Relaxed crystal structures

K4InBr4Cl (I4/m), relaxed in r2SCAN+rVV10:
{"group": "I4/m", "cell": {"a": 10.257, "c": 6.495}, "sites": [["K", "8h", 0.2092, 0.4012, 0], ["In", "2a", 0, 0, 0], ["Br", "8h", 0.0976, 0.6972, 0], ["Cl", "2b", 0, 0, 0.5]]}

ScInTeO6 (P321), relaxed in r2SCAN+rVV10:
{"group": "P321", "cell": {"a": 8.832, "c": 4.803}, "sites": [["Sc", "3e", 0.3706, 0, 0], ["In", "3f", 0.7061, 0, 0.5], ["Te", "1a", 0, 0, 0], ["Te", "2d", "1/3", "2/3", 0.5039], ["O", "6g", 0.1228, 0.9141, 0.7823], ["O", "6g", 0.4538, 0.8733, 0.7313], ["O", "6g", 0.2394, 0.7803, 0.2777]]}

MgInIO6 (P321), relaxed in r2SCAN+rVV10:
{"group": "P321", "cell": {"a": 8.68, "c": 4.77}, "sites": [["In", "3e", 0.3683, 0, 0], ["Mg", "3f", 0.7063, 0, 0.5], ["I", "1a", 0, 0, 0], ["I", "2d", "1/3", "2/3", 0.5076], ["O", "6g", 0.113, 0.9073, 0.7791], ["O", "6g", 0.4629, 0.8712, 0.7284], ["O", "6g", 0.2352, 0.776, 0.2888]]}

InAl3N4 (Pmn21), relaxed in r2SCAN+rVV10:
{"group": "Pmn2_1", "cell": {"a": 6.407, "b": 5.538, "c": 5.171}, "sites": [["In", "2a", 0, 0.8365, 0], ["Al", "2a", 0, 0.1792, 0.503], ["Al", "4b", 0.2506, 0.3375, 0.0027], ["N", "2a", 0, 0.8421, 0.422], ["N", "2a", 0, 0.203, 0.8689], ["N", "4b", 0.2284, 0.3476, 0.3674]]}

InGaAl2N4 (Pmn21), relaxed in r2SCAN+rVV10:
{"group": "Pmn2_1", "cell": {"a": 6.445, "b": 5.575, "c": 5.22}, "sites": [["In", "2a", 0, 0.834, 0], ["Ga", "2a", 0, 0.1786, 0.5023], ["Al", "4b", 0.2505, 0.3374, 0.0019], ["N", "2a", 0, 0.8343, 0.417], ["N", "2a", 0, 0.2002, 0.8773], ["N", "4b", 0.2336, 0.3518, 0.3627]]}

InAl3N4 (I-42m), relaxed in r2SCAN+rVV10:
{"group": "I-42m", "cell": {"a": 4.528, "c": 8.957}, "sites": [["In", "2a", 0, 0, 0], ["Al", "2b", 0, 0, 0.5], ["Al", "4d", 0, 0.5, 0.25], ["N", "8i", 0.2737, 0.2737, 0.1351]]}

InGaTeO6 (P321), relaxed in r2SCAN+rVV10:
{"group": "P321", "cell": {"a": 8.646, "c": 4.692}, "sites": [["In", "3e", 0.3672, 0, 0], ["Ga", "3f", 0.7019, 0, 0.5], ["Te", "1a", 0, 0, 0], ["Te", "2d", "1/3", "2/3", 0.5069], ["O", "6g", 0.1113, 0.8999, 0.7687], ["O", "6g", 0.4694, 0.878, 0.7296], ["O", "6g", 0.2237, 0.7731, 0.2841]]}

InAlTeO6 (P321), relaxed in r2SCAN+rVV10:
{"group": "P321", "cell": {"a": 8.552, "c": 4.639}, "sites": [["In", "3e", 0.3651, 0, 0], ["Al", "3f", 0.6985, 0, 0.5], ["Te", "1a", 0, 0, 0], ["Te", "2d", "1/3", "2/3", 0.5054], ["O", "6g", 0.1065, 0.8936, 0.7637], ["O", "6g", 0.4728, 0.8812, 0.7265], ["O", "6g", 0.2179, 0.7714, 0.2857]]}

InGeSbO6 (P321), relaxed in r2SCAN+rVV10:
{"group": "P321", "cell": {"a": 8.592, "c": 4.67}, "sites": [["In", "3e", 0.367, 0, 0], ["Sb", "3f", 0.6977, 0, 0.5], ["Ge", "1a", 0, 0, 0], ["Ge", "2d", "1/3", "2/3", 0.5084], ["O", "6g", 0.1091, 0.9013, 0.7702], ["O", "6g", 0.4676, 0.8755, 0.727], ["O", "6g", 0.2258, 0.7728, 0.2847]]}

InGaTeO6 (P321), relaxed in r2SCAN+rVV10:
{"group": "P321", "cell": {"a": 8.728, "c": 4.584}, "sites": [["Ga", "3e", 0.3635, 0, 0], ["In", "3f", 0.7001, 0, 0.5], ["Te", "1a", 0, 0, 0], ["Te", "2d", "1/3", "2/3", 0.5111], ["O", "6g", 0.129, 0.9159, 0.7782], ["O", "6g", 0.451, 0.8783, 0.749], ["O", "6g", 0.2435, 0.7864, 0.2724]]}
